Relaxed structures from a DFT study of the aqueous equilibrium [Ni(H2O)6]²⁺ + CN⁻ ⇌ [Ni(CN)(H2O)5]⁺ + H2O; ligand, in any protonation state: cyanide

They can include metastable forms and fragments. Learned potentials proposed many of the starting structures.

A dissolved species (1 C, 10 H, 1 N, 1 Ni and 5 O atoms, charge +1, triplet), relaxed in B3LYP-D4 in a continuum of water:
18
pbc="F F F"
Ni -0.038 -0.098 0.085
C -0.936 -1.583 1.129
N -1.457 -2.441 1.729
O -1.638 0.106 -1.288
O -0.828 1.483 1.266
O 1.697 -0.102 1.297
O 0.918 -1.38 -1.313
O 0.936 1.464 -0.972
H 0.457 2.308 -0.952
H 0.276 -1.846 -1.873
H -0.276 1.654 2.048
H -2.488 -0.236 -0.965
H 2.505 0.131 0.812
H -1.708 1.281 1.622
H 1.887 -0.953 1.723
H -1.816 1.024 -1.554
H 1.43 -2.084 -0.881
H 1.08 1.272 -1.913

A dissolved species (1 C, 10 H, 1 N, 1 Ni and 5 O atoms, charge +1, triplet), relaxed in B3LYP-D4 in a continuum of water:
18
pbc="F F F"
Ni -0.003 -0.097 -0.128
C -0.456 -1.946 -0.818
N -0.72 -3.015 -1.211
O 0.519 1.832 0.588
O -2.024 0.444 0.189
O 2.077 -0.341 -0.424
O 0.183 -0.676 1.91
O -0.113 0.862 -2.023
H 0.884 -1.336 2.042
H -0.933 0.654 -2.498
H 2.619 0.171 0.199
H -2.629 -0.306 0.301
H 0.097 2.561 0.104
H 0.601 0.572 -2.614
H 0.29 1.974 1.521
H 2.393 -1.257 -0.352
H -2.159 1.003 0.972
H -0.625 -1.1 2.244

A dissolved species (1 C, 6 H, 1 N, 1 Ni and 3 O atoms, charge +1, singlet), relaxed in B3LYP-D4 in a continuum of water:
12
pbc="F F F"
Ni -0.087 -0.117 0.005
C -1.545 -1.244 -0.248
N -2.46 -1.949 -0.41
O 1.473 1.01 0.29
O 0.973 -1.099 -1.228
O -1.044 0.951 1.25
H -1.967 0.698 1.426
H 1.847 -1.348 -0.873
H 1.917 1.333 -0.514
H 0.587 -1.915 -1.592
H 1.37 1.782 0.873
H -1.064 1.899 1.02

A dissolved species (1 C, 6 H, 1 N, 1 Ni and 3 O atoms, charge +1, singlet), relaxed in B3LYP-D4 in a continuum of water:
12
pbc="F F F"
Ni -0.116 0.052 0.065
C -1.498 0.178 1.303
N -2.367 0.261 2.077
O 1.016 1.149 1.126
O -1.196 -0.959 -1.126
O 1.363 -0.14 -1.186
H 0.656 1.445 1.98
H 1.878 0.737 1.326
H -2.077 -1.215 -0.799
H -0.774 -1.783 -1.435
H 1.986 0.608 -1.22
H 1.129 -0.335 -2.111

A dissolved species (1 C, 6 H, 1 N, 1 Ni and 3 O atoms, charge +1, singlet), relaxed in B3LYP-D4 in a continuum of water:
12
pbc="F F F"
Ni -0.033 -0.023 0.187
C 1.016 -0.724 1.552
N 1.676 -1.165 2.406
O -1.162 0.715 -1.219
O 0.641 1.728 0.489
O -0.857 -1.708 -0.122
H -0.547 -2.445 0.434
H -1.411 0.131 -1.957
H 1.3 1.818 1.2
H -0.778 -2.018 -1.044
H -0.891 1.558 -1.623
H 1.046 2.133 -0.302

A dissolved species (1 C, 6 H, 1 N, 1 Ni and 3 O atoms, charge +1, singlet), relaxed in B3LYP-D4 in a continuum of water:
12
pbc="F F F"
Ni 0.119 -0.132 0.127
C 1.294 -0.074 1.57
N 2.028 -0.034 2.476
O 1.499 -0.751 -1.017
O -1.345 0.356 1.229
O -1.062 -0.185 -1.424
H 2.405 -0.447 -0.828
H 1.33 -0.559 -1.958
H -1.13 0.738 2.099
H -1.966 0.975 0.803
H -1.234 0.69 -1.818
H -1.938 -0.576 -1.26

A dissolved species with 12 outer waters (1 C, 34 H, 1 N, 1 Ni and 17 O atoms, charge +1, triplet), relaxed in B3LYP-D4 in a continuum of water:
54
pbc="F F F"
Ni 0.271 0.294 -0.382
C -0.336 -1.032 1.039
N -0.615 -1.84 1.839
O -1.622 0.364 -1.336
O -0.248 2.016 0.761
O 2.251 0.237 0.43
O 0.884 -1.36 -1.642
O 0.969 1.663 -1.83
H 0.217 2.102 -2.287
H 0.069 -1.88 -1.861
H 0.43 2.081 1.479
H -2.386 0.253 -0.716
H 2.936 0.626 -0.175
H -1.094 1.829 1.261
H 2.491 -0.718 0.484
H -1.751 1.215 -1.816
H 1.458 -1.937 -1.083
H 1.502 1.22 -2.526
O 1.312 -3.955 2.074
H 0.578 -3.307 2.153
H 1.74 -3.957 2.943
O -1.608 -2.309 -2.201
H -1.786 -1.348 -2.126
H -2.036 -2.675 -1.398
O -2.419 1.467 2.236
H -1.928 0.996 2.942
H -2.88 0.774 1.714
O -0.547 0.231 3.991
H -0.537 -0.625 3.52
H -0.626 0.014 4.932
O 1.593 1.665 2.759
H 1.979 1.05 2.098
H 0.953 1.126 3.272
O -1.05 4.371 -0.425
H -0.314 4.994 -0.519
H -0.67 3.591 0.048
O -3.621 -0.261 0.408
H -4.541 -0.094 0.153
H -3.507 -1.241 0.391
O 2.55 -0.024 -3.325
H 2.571 -0.222 -4.272
H 1.962 -0.694 -2.901
O 2.609 -2.483 0.166
H 2.226 -3.07 0.867
H 3.456 -2.879 -0.088
O -1.429 2.783 -2.58
H -1.383 3.503 -1.9
H -1.797 3.173 -3.387
O -2.869 -2.921 0.271
H -2.146 -2.829 0.923
H -3.388 -3.691 0.552
O 4.166 1.033 -1.328
H 4.234 1.991 -1.463
H 3.727 0.694 -2.14
